Relaxed surfaces of SrSn2P2 (R-3m)

Miller indices refer to the conventional cell with roughly a = 4.1 Å, c = 26.3 Å. A slab's termination, or an adsorbate's site, needn't be the most stable one. Unless it was free, the lattice is the bulk crystal's, which may come from another functional.

A (0001) slab (4 P, 4 Sn and 2 Sr atoms), relaxed in r2SCAN+rVV10:
10
Lattice="4.1122 0 0 -2.0561 3.5613 0 0 0 30.6709" pbc="T T F"
Sn 0 0 7.658
P 2.056 1.187 9.013
Sr 0 2.374 10.946
P 0 0 12.883
Sn 2.056 1.187 14.186
Sn 0 2.374 16.485
P 0 0 17.788
Sr 2.056 1.187 19.724
P 0 2.374 21.658
Sn 0 0 23.013
